Relaxed structures from a DFT study of the bcc Mo(110) / 3.6 S atoms per nm² / bcc Mo(110) junction

They can include metastable forms and reference structures, such as a clean host or a free molecule. Learned potentials proposed many of the starting structures, and made any amorphous part.

The stack (Mo78S2), relaxed in r2SCAN under constraints:
80
Lattice="7.7178 0 0 2.5726 7.2764 0 0 0 34" pbc="T T F"
Mo 3.859 0 6.5
Mo 1.286 0.91 6.5
Mo 6.431 1.819 6.5
Mo 3.859 2.729 6.5
Mo 1.286 3.638 6.5
Mo 6.431 4.548 6.5
Mo 3.859 5.457 6.5
Mo 9.004 6.367 6.5
Mo 0 0 8.728
Mo 5.145 0.91 8.728
Mo 2.573 1.819 8.728
Mo 7.718 2.729 8.728
Mo 5.145 3.638 8.728
Mo 2.573 4.548 8.728
Mo 7.718 5.457 8.728
Mo 5.145 6.367 8.728
Mo 1.286 0.904 10.943
Mo 6.43 4.553 10.94
Mo 6.425 1.814 10.959
Mo 3.855 2.724 10.953
Mo 8.988 3.634 10.968
Mo 3.85 5.454 10.964
Mo 8.999 6.366 10.959
Mo 6.435 7.276 10.963
Mo 0.013 0.005 13.177
Mo 5.154 0.915 13.213
Mo 2.581 1.817 13.17
Mo 7.719 2.734 13.161
Mo 5.15 3.663 13.154
Mo 2.555 4.544 13.178
Mo 7.725 5.462 13.2
Mo 5.143 6.359 13.162
Mo 1.305 0.88 15.357
Mo 3.838 2.702 15.383
Mo 8.943 3.618 15.388
Mo 6.389 4.506 15.398
Mo 3.812 5.383 15.37
Mo 6.351 7.193 15.4
Mo 9.017 6.402 15.462
S 6.025 1.661 15.588
S 0.269 0.066 17.416
Mo 7.567 2.602 17.542
Mo 4.989 0.847 17.647
Mo 2.515 1.811 17.604
Mo 5.054 3.621 17.634
Mo 2.477 4.497 17.606
Mo 7.641 5.386 17.615
Mo 5.028 6.302 17.62
Mo 1.139 0.813 19.79
Mo 6.28 1.723 19.826
Mo 3.723 2.644 19.842
Mo 8.859 3.541 19.803
Mo 6.311 4.46 19.826
Mo 3.716 5.341 19.849
Mo 8.865 6.269 19.843
Mo 6.285 7.187 19.834
Mo 2.431 1.728 22.04
Mo 7.584 2.638 22.045
Mo 5.015 3.55 22.04
Mo 7.595 5.37 22.036
Mo 10.158 7.189 22.044
Mo 5.007 0.823 22.061
Mo 2.436 4.451 22.064
Mo 5.011 6.28 22.05
Mo 1.148 0.818 24.276
Mo 6.293 1.727 24.276
Mo 3.72 2.637 24.276
Mo 8.866 3.547 24.276
Mo 6.293 4.456 24.276
Mo 3.72 5.366 24.276
Mo 8.866 6.275 24.276
Mo 6.293 7.185 24.276
Mo 5.007 0.818 26.504
Mo 2.434 1.727 26.504
Mo 7.579 2.637 26.504
Mo 5.007 3.547 26.504
Mo 2.434 4.456 26.504
Mo 7.579 5.366 26.504
Mo 5.007 6.275 26.504
Mo 10.152 7.185 26.504

The stack (Mo79S2), relaxed in r2SCAN under constraints:
81
Lattice="7.7178 0 0 2.5726 7.2764 0 0 0 34" pbc="T T F"
Mo 3.859 0 6.5
Mo 1.286 0.91 6.5
Mo 6.431 1.819 6.5
Mo 3.859 2.729 6.5
Mo 1.286 3.638 6.5
Mo 6.431 4.548 6.5
Mo 3.859 5.457 6.5
Mo 9.004 6.367 6.5
Mo 0 0 8.728
Mo 5.145 0.91 8.728
Mo 2.573 1.819 8.728
Mo 7.718 2.729 8.728
Mo 5.145 3.638 8.728
Mo 2.573 4.548 8.728
Mo 7.718 5.457 8.728
Mo 5.145 6.367 8.728
Mo 3.858 0.002 10.954
Mo 1.288 0.91 10.956
Mo 6.431 1.82 10.956
Mo 3.855 2.733 10.957
Mo 1.29 3.634 10.957
Mo 6.43 4.546 10.956
Mo 3.862 5.453 10.957
Mo 9.003 6.368 10.957
Mo 0.015 0.004 13.179
Mo 5.13 0.928 13.169
Mo 2.577 1.812 13.196
Mo 7.717 2.72 13.19
Mo 5.152 3.633 13.195
Mo 2.574 4.545 13.188
Mo 7.709 5.446 13.176
Mo 5.153 6.363 13.19
Mo 8.921 6.485 15.287
Mo 1.29 0.894 15.445
Mo 6.445 1.827 15.448
Mo 3.898 2.672 15.411
Mo 1.291 3.57 15.434
Mo 6.446 4.54 15.443
Mo 3.923 5.427 15.435
Mo 6.421 7.264 15.448
S 2.148 5.15 16.911
Mo 5.174 0.868 17.73
Mo 2.587 1.739 17.695
Mo 7.709 2.661 17.727
Mo 5.212 3.6 17.695
Mo 5.214 6.349 17.728
Mo 7.713 5.417 17.766
Mo 2.612 7.272 17.764
S 3.057 3.86 18.549
Mo 1.341 0.84 20.014
Mo 6.502 1.749 20.013
Mo 1.28 3.584 20.025
Mo 6.477 4.472 20.016
Mo 3.913 5.442 20.025
Mo 9.023 6.338 20.049
Mo 6.475 7.183 20.014
Mo 4.003 2.524 20.171
Mo 5.22 0.807 22.293
Mo 2.618 1.731 22.281
Mo 7.771 2.648 22.271
Mo 5.211 3.564 22.284
Mo 2.633 4.464 22.276
Mo 7.77 5.376 22.269
Mo 5.206 6.291 22.27
Mo 2.628 7.198 22.268
Mo 1.346 0.824 24.503
Mo 6.492 1.733 24.503
Mo 3.919 2.643 24.503
Mo 1.346 3.552 24.503
Mo 6.492 4.462 24.503
Mo 3.919 5.371 24.503
Mo 9.064 6.281 24.503
Mo 6.492 7.191 24.503
Mo 5.205 0.824 26.731
Mo 2.633 1.733 26.731
Mo 7.778 2.643 26.731
Mo 5.205 3.552 26.731
Mo 2.633 4.462 26.731
Mo 7.778 5.371 26.731
Mo 5.205 6.281 26.731
Mo 2.633 7.191 26.731

The stack (Mo78S2), relaxed in r2SCAN under constraints:
80
Lattice="7.7178 0 0 2.5726 7.2764 0 0 0 34" pbc="T T F"
Mo 3.859 0 6.5
Mo 1.286 0.91 6.5
Mo 6.431 1.819 6.5
Mo 3.859 2.729 6.5
Mo 1.286 3.638 6.5
Mo 6.431 4.548 6.5
Mo 3.859 5.457 6.5
Mo 9.004 6.367 6.5
Mo 0 0 8.728
Mo 5.145 0.91 8.728
Mo 2.573 1.819 8.728
Mo 7.718 2.729 8.728
Mo 5.145 3.638 8.728
Mo 2.573 4.548 8.728
Mo 7.718 5.457 8.728
Mo 5.145 6.367 8.728
Mo 6.431 1.821 10.95
Mo 9.004 6.366 10.95
Mo 3.858 0.005 10.961
Mo 1.286 0.906 10.961
Mo 3.859 2.731 10.954
Mo 1.29 3.637 10.963
Mo 6.427 4.551 10.963
Mo 3.859 5.457 10.954
Mo 0.008 0.012 13.178
Mo 5.137 0.9 13.178
Mo 2.584 1.831 13.205
Mo 7.72 2.734 13.183
Mo 5.15 3.641 13.184
Mo 2.568 4.549 13.183
Mo 7.715 5.455 13.184
Mo 5.135 6.358 13.205
Mo 1.291 0.922 15.408
Mo 6.425 1.802 15.355
Mo 3.897 2.715 15.383
Mo 9 3.65 15.448
Mo 3.818 5.474 15.387
Mo 9.011 6.392 15.355
Mo 6.429 7.269 15.407
Mo 6.432 4.542 15.456
Mo 5.166 0.944 17.602
Mo 2.556 1.8 17.601
Mo 7.649 2.681 17.602
S 5.396 3.598 17.631
S 2.334 4.604 17.597
Mo 7.798 5.519 17.602
Mo 5.172 6.399 17.605
Mo 10.28 7.255 17.603
Mo 3.864 0.001 19.803
Mo 1.301 0.93 19.804
Mo 3.915 2.725 19.818
Mo 1.3 3.66 19.757
Mo 6.444 4.547 19.764
Mo 3.827 5.484 19.822
Mo 6.438 1.805 19.854
Mo 9.019 6.398 19.855
Mo 0.02 0.021 22.033
Mo 5.146 0.912 22.032
Mo 2.591 1.841 22.009
Mo 7.73 2.743 22.027
Mo 5.16 3.652 22.029
Mo 2.579 4.556 22.028
Mo 7.727 5.466 22.029
Mo 5.147 6.368 22.009
Mo 3.87 0.01 24.252
Mo 1.298 0.92 24.252
Mo 6.443 1.83 24.252
Mo 3.87 2.739 24.252
Mo 1.298 3.649 24.252
Mo 6.443 4.558 24.252
Mo 3.87 5.468 24.252
Mo 9.016 6.377 24.252
Mo 0.011 0.01 26.48
Mo 5.157 0.92 26.48
Mo 2.584 1.83 26.48
Mo 7.729 2.739 26.48
Mo 5.157 3.649 26.48
Mo 2.584 4.558 26.48
Mo 7.729 5.468 26.48
Mo 5.157 6.377 26.48

The stack (Mo79S2), relaxed in r2SCAN under constraints:
81
Lattice="7.7178 0 0 2.5726 7.2764 0 0 0 34" pbc="T T F"
Mo 3.859 0 6.5
Mo 1.286 0.91 6.5
Mo 6.431 1.819 6.5
Mo 3.859 2.729 6.5
Mo 1.286 3.638 6.5
Mo 6.431 4.548 6.5
Mo 3.859 5.457 6.5
Mo 9.004 6.367 6.5
Mo 0 0 8.728
Mo 5.145 0.91 8.728
Mo 2.573 1.819 8.728
Mo 7.718 2.729 8.728
Mo 5.145 3.638 8.728
Mo 2.573 4.548 8.728
Mo 7.718 5.457 8.728
Mo 5.145 6.367 8.728
Mo 3.857 -0.001 10.963
Mo 1.289 0.906 10.95
Mo 6.429 1.822 10.95
Mo 3.859 2.726 10.964
Mo 1.286 3.636 10.962
Mo 6.428 4.544 10.953
Mo 3.857 5.458 10.952
Mo 9.004 6.368 10.957
Mo 7.706 0.019 13.168
Mo 5.131 0.9 13.204
Mo 2.588 1.823 13.214
Mo 7.729 2.71 13.169
Mo 5.141 3.633 13.175
Mo 2.565 4.547 13.178
Mo 7.716 5.46 13.189
Mo 5.148 6.377 13.178
Mo 6.491 4.505 15.321
Mo 3.784 5.477 15.307
Mo 1.265 0.927 15.402
Mo 6.448 1.813 15.379
Mo 1.292 3.644 15.426
Mo 9 6.369 15.427
Mo 3.888 2.753 15.476
Mo 6.396 7.261 15.493
Mo 5.026 4.98 17.482
Mo 5.348 0.834 17.66
Mo 2.51 1.934 17.693
Mo 7.712 2.746 17.677
Mo 2.484 4.572 17.718
Mo 7.799 5.479 17.712
Mo 2.72 7.271 17.702
S 5.724 7.047 17.896
S 5.435 2.977 18.359
Mo 1.304 0.948 20.037
Mo 1.315 3.673 20.018
Mo 6.463 4.536 20.05
Mo 9.051 6.372 20.005
Mo 3.932 0.037 20.078
Mo 6.547 1.765 20.124
Mo 3.846 2.789 20.058
Mo 3.876 5.552 20.053
Mo 0.056 0.02 22.29
Mo 5.201 0.937 22.29
Mo 2.619 1.852 22.271
Mo 7.78 2.762 22.279
Mo 5.196 3.669 22.28
Mo 2.622 4.591 22.261
Mo 7.766 5.483 22.26
Mo 5.196 6.399 22.267
Mo 3.909 0.028 24.5
Mo 1.336 0.938 24.5
Mo 6.481 1.847 24.5
Mo 3.909 2.757 24.5
Mo 1.336 3.667 24.5
Mo 6.481 4.576 24.5
Mo 3.909 5.486 24.5
Mo 9.054 6.395 24.5
Mo 0.05 0.028 26.728
Mo 5.195 0.938 26.728
Mo 2.622 1.847 26.728
Mo 7.768 2.757 26.728
Mo 5.195 3.667 26.728
Mo 2.622 4.576 26.728
Mo 7.768 5.486 26.728
Mo 5.195 6.395 26.728

The stack (Mo77S2), relaxed in r2SCAN under constraints:
79
Lattice="7.7178 0 0 2.5726 7.2764 0 0 0 34" pbc="T T F"
Mo 3.859 0 6.5
Mo 1.286 0.91 6.5
Mo 6.431 1.819 6.5
Mo 3.859 2.729 6.5
Mo 1.286 3.638 6.5
Mo 6.431 4.548 6.5
Mo 3.859 5.457 6.5
Mo 9.004 6.367 6.5
Mo 0 0 8.728
Mo 5.145 0.91 8.728
Mo 2.573 1.819 8.728
Mo 7.718 2.729 8.728
Mo 5.145 3.638 8.728
Mo 2.573 4.548 8.728
Mo 7.718 5.457 8.728
Mo 5.145 6.367 8.728
Mo 3.86 0.002 10.952
Mo 1.288 0.908 10.954
Mo 6.432 1.819 10.954
Mo 3.857 2.731 10.954
Mo 1.286 3.637 10.952
Mo 6.432 4.55 10.961
Mo 3.859 5.457 10.963
Mo 9.003 6.364 10.961
Mo 5.14 0.911 13.184
Mo 2.572 1.819 13.189
Mo 7.723 2.727 13.184
Mo 5.157 3.639 13.178
Mo 2.591 4.553 13.195
Mo 7.718 5.457 13.184
Mo 5.126 6.361 13.195
Mo 10.279 7.275 13.178
Mo 6.431 1.819 15.35
Mo 1.297 0.914 15.386
Mo 3.847 2.724 15.386
Mo 9.016 3.689 15.443
Mo 6.429 4.536 15.379
Mo 3.86 5.458 15.386
Mo 9.007 6.378 15.379
Mo 6.419 7.226 15.442
Mo 7.687 0.095 17.534
Mo 5.132 0.893 17.542
Mo 2.571 1.818 17.541
Mo 7.729 2.743 17.543
Mo 5.173 3.541 17.534
S 2.006 5.006 17.62
S 5.705 5.908 17.616
Mo 3.855 5.455 19.448
Mo 1.287 0.925 19.699
Mo 6.429 1.818 19.73
Mo 3.854 2.71 19.699
Mo 1.307 3.687 19.666
Mo 6.456 4.51 19.725
Mo 8.974 6.402 19.725
Mo 6.405 7.224 19.665
Mo 5.139 0.92 21.908
Mo 2.57 1.818 21.9
Mo 7.719 2.716 21.908
Mo 5.136 3.657 21.88
Mo 2.582 4.549 21.887
Mo 7.715 5.456 21.91
Mo 5.131 6.363 21.887
Mo 2.576 7.255 21.88
Mo 1.284 0.908 24.122
Mo 6.429 1.818 24.122
Mo 3.856 2.727 24.122
Mo 9.001 3.637 24.122
Mo 6.429 4.546 24.122
Mo 3.856 5.456 24.122
Mo 9.001 6.366 24.122
Mo 6.429 7.275 24.122
Mo 5.142 0.908 26.35
Mo 2.57 1.818 26.35
Mo 7.715 2.727 26.35
Mo 5.142 3.637 26.35
Mo 2.57 4.546 26.35
Mo 7.715 5.456 26.35
Mo 5.142 6.366 26.35
Mo 10.288 7.275 26.35

The stack (Mo77S2), relaxed in r2SCAN under constraints:
79
Lattice="7.7178 0 0 2.5726 7.2764 0 0 0 34" pbc="T T F"
Mo 3.859 0 6.5
Mo 1.286 0.91 6.5
Mo 6.431 1.819 6.5
Mo 3.859 2.729 6.5
Mo 1.286 3.638 6.5
Mo 6.431 4.548 6.5
Mo 3.859 5.457 6.5
Mo 9.004 6.367 6.5
Mo 0 0 8.728
Mo 5.145 0.91 8.728
Mo 2.573 1.819 8.728
Mo 7.718 2.729 8.728
Mo 5.145 3.638 8.728
Mo 2.573 4.548 8.728
Mo 7.718 5.457 8.728
Mo 5.145 6.367 8.728
Mo 1.281 0.912 10.937
Mo 6.44 4.541 10.947
Mo 3.853 5.458 10.944
Mo 3.862 0.001 10.96
Mo 6.433 1.819 10.975
Mo 3.873 2.726 10.96
Mo 1.283 3.627 10.951
Mo 8.99 6.372 10.966
Mo 2.55 1.772 13.126
Mo 2.564 4.534 13.147
Mo 5.167 6.341 13.136
Mo 7.719 2.736 13.227
Mo 5.127 3.69 13.158
Mo 7.701 5.463 13.158
Mo 2.582 7.268 13.165
Mo 5.173 0.936 13.257
S 6.08 2.455 15.191
Mo 1.299 0.838 15.321
Mo 3.694 2.763 15.319
S 9.007 3.845 15.295
Mo 3.885 5.491 15.326
Mo 8.985 6.322 15.328
Mo 6.353 7.174 15.34
Mo 7.668 2.672 17.401
Mo 5.106 0.851 17.452
Mo 2.519 1.738 17.517
Mo 5.114 3.583 17.452
Mo 2.544 4.493 17.487
Mo 7.681 5.392 17.475
Mo 5.133 6.279 17.499
Mo 10.255 7.236 17.475
Mo 1.251 0.849 19.698
Mo 6.41 1.762 19.666
Mo 3.84 2.681 19.68
Mo 8.966 3.565 19.683
Mo 6.407 4.484 19.678
Mo 3.828 5.395 19.686
Mo 8.965 6.304 19.675
Mo 6.408 7.223 19.668
Mo 5.116 0.849 21.903
Mo 2.545 1.757 21.916
Mo 7.685 2.669 21.911
Mo 5.12 3.579 21.904
Mo 2.54 4.487 21.905
Mo 7.686 5.398 21.904
Mo 5.116 6.304 21.923
Mo 10.262 7.218 21.914
Mo 1.257 0.85 24.138
Mo 6.402 1.759 24.138
Mo 3.83 2.669 24.138
Mo 8.975 3.578 24.138
Mo 6.402 4.488 24.138
Mo 3.83 5.398 24.138
Mo 8.975 6.307 24.138
Mo 6.402 7.217 24.138
Mo 5.116 0.85 26.366
Mo 2.544 1.759 26.366
Mo 7.689 2.669 26.366
Mo 5.116 3.578 26.366
Mo 2.544 4.488 26.366
Mo 7.689 5.398 26.366
Mo 5.116 6.307 26.366
Mo 10.261 7.217 26.366

The stack (Mo77S2), relaxed in r2SCAN under constraints:
79
Lattice="7.7178 0 0 2.5726 7.2764 0 0 0 34" pbc="T T F"
Mo 3.859 0 6.5
Mo 1.286 0.91 6.5
Mo 6.431 1.819 6.5
Mo 3.859 2.729 6.5
Mo 1.286 3.638 6.5
Mo 6.431 4.548 6.5
Mo 3.859 5.457 6.5
Mo 9.004 6.367 6.5
Mo 0 0 8.728
Mo 5.145 0.91 8.728
Mo 2.573 1.819 8.728
Mo 7.718 2.729 8.728
Mo 5.145 3.638 8.728
Mo 2.573 4.548 8.728
Mo 7.718 5.457 8.728
Mo 5.145 6.367 8.728
Mo 3.857 2.728 10.948
Mo 6.435 4.541 10.944
Mo 3.859 5.458 10.949
Mo 9.015 6.364 10.947
Mo 1.298 0.917 10.97
Mo 6.42 1.818 10.965
Mo 9.004 3.641 10.971
Mo 6.423 7.269 10.952
Mo 5.134 0.868 13.143
Mo 7.732 5.447 13.13
Mo 2.572 1.854 13.156
Mo 7.706 2.712 13.164
Mo 5.114 3.66 13.194
Mo 2.582 4.56 13.191
Mo 5.168 6.393 13.181
Mo 2.567 7.246 13.174
Mo 1.197 0.791 15.343
Mo 6.431 1.827 15.337
S 3.784 3.377 15.313
Mo 8.989 3.622 15.339
Mo 6.421 4.593 15.337
Mo 8.912 6.387 15.34
S 6.174 7.051 15.363
Mo 5.104 0.857 17.524
Mo 2.54 1.833 17.536
Mo 7.683 2.7 17.509
Mo 5.091 3.642 17.468
Mo 2.561 4.537 17.487
Mo 7.71 5.434 17.545
Mo 5.14 6.365 17.504
Mo 10.263 7.232 17.5
Mo 1.271 0.902 19.701
Mo 6.394 1.799 19.704
Mo 3.834 2.71 19.722
Mo 8.976 3.626 19.702
Mo 6.407 4.521 19.726
Mo 3.829 5.438 19.722
Mo 8.988 6.348 19.721
Mo 6.398 7.246 19.722
Mo 2.545 1.8 21.94
Mo 5.119 3.614 21.942
Mo 2.548 4.526 21.947
Mo 7.689 5.437 21.945
Mo 5.114 6.348 21.942
Mo 10.257 7.258 21.948
Mo 5.12 0.89 21.952
Mo 7.697 2.707 21.95
Mo 1.258 0.89 24.175
Mo 6.403 1.799 24.175
Mo 3.831 2.709 24.175
Mo 8.976 3.618 24.175
Mo 6.403 4.528 24.175
Mo 3.831 5.437 24.175
Mo 8.976 6.347 24.175
Mo 6.403 7.257 24.175
Mo 5.117 0.89 26.403
Mo 2.544 1.799 26.403
Mo 7.69 2.709 26.403
Mo 5.117 3.618 26.403
Mo 2.544 4.528 26.403
Mo 7.69 5.437 26.403
Mo 5.117 6.347 26.403
Mo 10.262 7.257 26.403

The stack (Mo77S2), relaxed in r2SCAN under constraints:
79
Lattice="7.7178 0 0 2.5726 7.2764 0 0 0 34" pbc="T T F"
Mo 3.859 0 6.5
Mo 1.286 0.91 6.5
Mo 6.431 1.819 6.5
Mo 3.859 2.729 6.5
Mo 1.286 3.638 6.5
Mo 6.431 4.548 6.5
Mo 3.859 5.457 6.5
Mo 9.004 6.367 6.5
Mo 0 0 8.728
Mo 5.145 0.91 8.728
Mo 2.573 1.819 8.728
Mo 7.718 2.729 8.728
Mo 5.145 3.638 8.728
Mo 2.573 4.548 8.728
Mo 7.718 5.457 8.728
Mo 5.145 6.367 8.728
Mo 1.29 3.633 10.942
Mo 3.858 5.448 10.946
Mo 3.868 0.013 10.96
Mo 1.288 0.918 10.961
Mo 6.428 1.811 10.951
Mo 3.862 2.731 10.967
Mo 6.437 4.553 10.956
Mo 9.005 6.366 10.956
Mo 2.564 4.533 13.14
Mo 5.161 6.337 13.144
Mo 5.155 0.909 13.198
Mo 2.54 1.788 13.205
Mo 7.685 2.775 13.163
Mo 5.138 3.642 13.163
Mo 7.712 5.472 13.151
Mo 2.584 7.247 13.16
S 1.416 0.594 15.325
S 6.435 2.585 15.307
Mo 3.862 2.753 15.33
Mo 8.98 3.698 15.324
Mo 3.861 5.412 15.327
Mo 8.979 6.337 15.33
Mo 6.426 7.208 15.333
Mo 2.534 1.786 17.442
Mo 5.137 0.894 17.467
Mo 7.674 2.764 17.475
Mo 5.131 3.629 17.489
Mo 2.557 4.525 17.51
Mo 7.708 5.46 17.5
Mo 5.152 6.325 17.507
Mo 2.574 7.243 17.49
Mo 3.862 0.006 19.689
Mo 1.279 0.906 19.684
Mo 6.422 1.802 19.695
Mo 3.852 2.723 19.685
Mo 8.996 3.619 19.705
Mo 6.428 4.542 19.689
Mo 3.848 5.438 19.7
Mo 8.997 6.354 19.694
Mo 5.137 0.898 21.912
Mo 2.566 1.805 21.923
Mo 7.706 2.716 21.929
Mo 5.14 3.628 21.926
Mo 2.563 4.537 21.916
Mo 7.706 5.447 21.919
Mo 5.134 6.356 21.932
Mo 10.286 7.266 21.93
Mo 1.279 0.898 24.152
Mo 6.424 1.808 24.152
Mo 3.852 2.717 24.152
Mo 8.997 3.627 24.152
Mo 6.424 4.536 24.152
Mo 3.852 5.446 24.152
Mo 8.997 6.355 24.152
Mo 6.424 7.265 24.152
Mo 5.138 0.898 26.38
Mo 2.565 1.808 26.38
Mo 7.711 2.717 26.38
Mo 5.138 3.627 26.38
Mo 2.565 4.536 26.38
Mo 7.711 5.446 26.38
Mo 5.138 6.355 26.38
Mo 10.283 7.265 26.38

The stack (Mo77S2), relaxed in r2SCAN under constraints:
79
Lattice="7.7178 0 0 2.5726 7.2764 0 0 0 34" pbc="T T F"
Mo 3.859 0 6.5
Mo 1.286 0.91 6.5
Mo 6.431 1.819 6.5
Mo 3.859 2.729 6.5
Mo 1.286 3.638 6.5
Mo 6.431 4.548 6.5
Mo 3.859 5.457 6.5
Mo 9.004 6.367 6.5
Mo 0 0 8.728
Mo 5.145 0.91 8.728
Mo 2.573 1.819 8.728
Mo 7.718 2.729 8.728
Mo 5.145 3.638 8.728
Mo 2.573 4.548 8.728
Mo 7.718 5.457 8.728
Mo 5.145 6.367 8.728
Mo 1.283 0.911 10.938
Mo 6.436 4.542 10.942
Mo 6.431 1.812 10.961
Mo 3.855 2.728 10.956
Mo 1.29 3.638 10.968
Mo 3.855 5.461 10.955
Mo 9.009 6.359 10.956
Mo 6.42 7.269 10.967
Mo 5.152 3.629 13.139
Mo 7.711 0.013 13.187
Mo 5.151 0.903 13.164
Mo 2.57 1.815 13.178
Mo 7.72 2.726 13.171
Mo 2.576 4.544 13.227
Mo 7.713 5.451 13.18
Mo 5.16 6.369 13.171
Mo 6.354 4.541 15.339
Mo 6.43 7.274 15.339
Mo 1.252 0.91 15.381
Mo 6.407 1.848 15.421
Mo 3.822 2.694 15.359
Mo 8.94 3.61 15.373
Mo 8.985 6.35 15.388
S 3.891 5.102 15.545
Mo 5.042 0.884 17.538
Mo 2.539 1.778 17.525
Mo 2.562 4.511 17.518
Mo 7.619 5.422 17.527
Mo 4.991 6.314 17.458
Mo 10.221 7.267 17.538
S 6.935 3.005 17.632
Mo 1.195 0.827 19.711
Mo 6.304 1.764 19.698
Mo 3.725 2.659 19.722
Mo 8.871 3.557 19.653
Mo 6.281 4.503 19.704
Mo 3.754 5.375 19.701
Mo 8.903 6.294 19.708
Mo 6.324 7.208 19.717
Mo 5.028 0.83 21.937
Mo 2.454 1.751 21.917
Mo 7.603 2.66 21.916
Mo 5.021 3.564 21.926
Mo 2.437 4.473 21.913
Mo 7.59 5.379 21.909
Mo 5.022 6.298 21.923
Mo 10.162 7.206 21.926
Mo 1.161 0.837 24.148
Mo 6.307 1.746 24.148
Mo 3.734 2.656 24.148
Mo 8.879 3.566 24.148
Mo 6.307 4.475 24.148
Mo 3.734 5.385 24.148
Mo 8.879 6.294 24.148
Mo 6.307 7.204 24.148
Mo 5.02 0.837 26.376
Mo 2.448 1.746 26.376
Mo 7.593 2.656 26.376
Mo 5.02 3.566 26.376
Mo 2.448 4.475 26.376
Mo 7.593 5.385 26.376
Mo 5.02 6.294 26.376
Mo 10.166 7.204 26.376

The stack (Mo77S2), relaxed in r2SCAN under constraints:
79
Lattice="7.7178 0 0 2.5726 7.2764 0 0 0 34" pbc="T T F"
Mo 3.859 0 6.5
Mo 1.286 0.91 6.5
Mo 6.431 1.819 6.5
Mo 3.859 2.729 6.5
Mo 1.286 3.638 6.5
Mo 6.431 4.548 6.5
Mo 3.859 5.457 6.5
Mo 9.004 6.367 6.5
Mo 0 0 8.728
Mo 5.145 0.91 8.728
Mo 2.573 1.819 8.728
Mo 7.718 2.729 8.728
Mo 5.145 3.638 8.728
Mo 2.573 4.548 8.728
Mo 7.718 5.457 8.728
Mo 5.145 6.367 8.728
Mo 6.43 4.556 10.949
Mo 3.865 0.002 10.967
Mo 1.291 0.907 10.953
Mo 6.434 1.818 10.953
Mo 3.855 2.728 10.952
Mo 9 3.631 10.967
Mo 3.856 5.46 10.952
Mo 9.003 6.365 10.952
Mo 7.699 0.024 13.19
Mo 5.155 0.912 13.204
Mo 2.574 1.814 13.19
Mo 7.722 2.725 13.164
Mo 5.15 3.618 13.165
Mo 2.583 4.559 13.17
Mo 7.726 5.452 13.177
Mo 5.134 6.373 13.172
Mo 6.386 4.518 15.303
Mo 1.28 0.918 15.424
Mo 3.884 2.751 15.361
Mo 1.316 3.625 15.399
Mo 3.843 5.462 15.362
Mo 9.026 6.369 15.382
Mo 6.435 7.234 15.391
S 7.353 2.75 16.882
S 5.116 0.43 17.498
Mo 7.687 0.102 17.567
Mo 2.737 1.78 17.588
Mo 5.179 3.67 17.565
Mo 2.648 4.53 17.615
Mo 7.755 5.282 17.574
Mo 5.137 6.288 17.589
Mo 6.526 7.246 19.732
Mo 1.356 0.932 19.756
Mo 6.482 1.812 19.82
Mo 3.95 2.74 19.795
Mo 1.35 3.612 19.765
Mo 6.503 4.514 19.823
Mo 3.909 5.466 19.78
Mo 9.087 6.351 19.809
Mo 5.223 0.909 21.983
Mo 2.646 1.794 21.993
Mo 7.77 2.701 21.992
Mo 5.2 3.64 22.021
Mo 2.63 4.528 21.981
Mo 7.784 5.446 22.004
Mo 5.212 6.358 21.989
Mo 2.647 7.259 22.015
Mo 1.354 0.898 24.225
Mo 6.499 1.808 24.225
Mo 3.926 2.717 24.225
Mo 1.354 3.627 24.225
Mo 6.499 4.536 24.225
Mo 3.926 5.446 24.225
Mo 9.071 6.355 24.225
Mo 6.499 7.265 24.225
Mo 5.212 0.898 26.453
Mo 2.64 1.808 26.453
Mo 7.785 2.717 26.453
Mo 5.212 3.627 26.453
Mo 2.64 4.536 26.453
Mo 7.785 5.446 26.453
Mo 5.212 6.355 26.453
Mo 2.64 7.265 26.453

One of the parted halves (Mo40S2), relaxed in r2SCAN with the first 16 atoms held:
42
Lattice="7.7178 0 0 2.5726 7.2764 0 0 0 34" pbc="T T F"
Mo 3.859 0 6.5
Mo 1.286 0.91 6.5
Mo 6.431 1.819 6.5
Mo 3.859 2.729 6.5
Mo 1.286 3.638 6.5
Mo 6.431 4.548 6.5
Mo 3.859 5.457 6.5
Mo 9.004 6.367 6.5
Mo 0 0 8.728
Mo 5.145 0.91 8.728
Mo 2.573 1.819 8.728
Mo 7.718 2.729 8.728
Mo 5.145 3.638 8.728
Mo 2.573 4.548 8.728
Mo 7.718 5.457 8.728
Mo 5.145 6.367 8.728
Mo 3.859 2.729 10.922
Mo 9.004 6.367 10.922
Mo 3.86 0.001 10.967
Mo 1.286 0.909 10.97
Mo 6.431 1.818 10.967
Mo 1.287 3.64 10.967
Mo 6.432 4.548 10.97
Mo 3.859 5.456 10.967
Mo 5.145 0.91 13.114
Mo 2.572 4.548 13.114
Mo 0.006 0.004 13.226
Mo 2.566 1.816 13.227
Mo 7.718 2.728 13.22
Mo 5.152 3.642 13.227
Mo 7.711 5.454 13.227
Mo 5.145 6.367 13.22
Mo 3.917 0.045 15.336
Mo 6.373 1.777 15.336
Mo 3.858 2.729 15.302
Mo 1.343 3.684 15.336
Mo 3.801 5.414 15.336
Mo 9.004 6.367 15.302
Mo 1.285 0.91 15.472
Mo 6.43 4.548 15.47
S 7.73 2.713 17.059
S 5.149 6.363 17.059
